Relaxed surfaces of BaSn3O4 (P-62c)

Miller indices refer to the conventional cell with roughly a = 7.7 Å, c = 6.0 Å. A slab's termination, or an adsorbate's site, needn't be the most stable one. Unless it was free, the lattice is the bulk crystal's, which may come from another functional.

A (10-10) slab (4 Ba, 16 O and 12 Sn atoms), relaxed in r2SCAN with the first 11 atoms held:
32
Lattice="6.0689 0 0 0 7.7065 0 0 0 28.9984" pbc="T T F"
O 0 2.377 13.098
O 3.034 2.377 13.098
Sn 1.517 3.767 13.343
Ba 1.517 0 13.43
O 4.552 0 13.43
Sn 4.552 1.894 14.424
Sn 4.552 5.899 14.574
O 0 6.806 15.655
O 3.034 6.806 15.655
Sn 1.517 5.899 16.736
Sn 1.517 1.894 16.886
Sn 4.552 1.567 8.386
O 3.134 2.77 9.169
O 5.969 2.77 9.169
Sn 1.517 2.023 10.168
Sn 1.517 5.749 10.168
Ba 4.552 3.848 11.221
O 1.517 3.874 11.221
Sn 4.552 7.592 11.312
O 3.044 6.223 11.522
O 6.06 6.223 11.522
O 1.517 0.003 17.886
Ba 4.552 0.012 17.894
Sn 4.552 3.792 18.059
O 0.02 2.39 18.229
O 3.015 2.39 18.229
O 0.018 6.285 19.842
O 3.016 6.285 19.842
Ba 1.517 3.81 19.972
Sn 1.517 7.681 20.025
O 4.552 3.894 20.131
Sn 4.552 5.679 21.125

A (10-12) slab (8 Ba, 32 O and 24 Sn atoms), relaxed in r2SCAN:
64
Lattice="7.7065 0 0 0 14.663 0 0 0 26.2038" pbc="T T F"
Sn 1.625 5.432 7.552
O 7.483 4.49 7.901
O 6.054 11.555 8.083
Sn 0.407 11.667 8.142
O 2.296 3.604 8.242
Sn 6.236 6.149 8.187
Ba 3.891 12.776 8.437
Sn 0.551 2.76 8.983
O 0.46 6.802 9.032
O 4.801 0.239 9.129
Sn 5.672 9.748 9.092
O 0.057 9.926 9.305
Ba 4.346 2.684 9.429
Sn 1.556 8.514 9.673
O 5.489 5.253 9.913
O 1.153 12.511 9.9
O 5.285 10.925 10.723
O 1.081 3.598 10.783
Sn 1.765 14.237 10.894
Sn 5.57 14.336 10.93
Sn 3.938 5.897 11.15
O 3.684 13.269 11.187
Ba 7.623 5.79 11.497
O 0.757 8.431 11.598
O 4.697 1.276 11.911
O 3.819 3.94 12.02
Ba 7.594 11.213 12
Sn 3.802 11.335 12.079
Sn 1.922 2.938 12.529
O 5.248 6.4 12.664
Sn 5.583 2.883 12.811
O 1.287 13.579 12.786
Sn 1.729 8.217 13.393
O 5.141 12.183 13.418
O 1.395 4.699 13.54
Sn 5.775 8.161 13.674
Sn 7.655 14.427 14.125
O 7.672 7.159 14.184
Ba 3.741 14.55 14.204
O 0.844 9.823 14.293
O 4.61 2.669 14.606
Ba 3.769 5.309 14.707
O 7.537 12.493 15.017
Sn 0.084 5.203 15.054
Sn 1.716 11.427 15.274
Sn 5.618 11.526 15.309
O 4.934 7.501 15.421
O 1.432 0.174 15.481
O 1.636 5.847 16.29
O 5.007 13.251 16.303
Sn 5.409 2.586 16.53
Ba 0.493 8.416 16.775
O 3.91 1.173 16.899
Sn 1.819 1.351 17.112
O 0.948 10.861 17.075
O 4.314 4.298 17.171
Sn 4.404 8.34 17.221
Ba 0.038 12.986 17.767
Sn 2.382 4.95 18.017
O 6.149 7.495 17.962
Sn 4.26 14.095 18.062
O 2.201 14.207 18.121
O 3.629 6.61 18.303
Sn 5.479 5.667 18.652
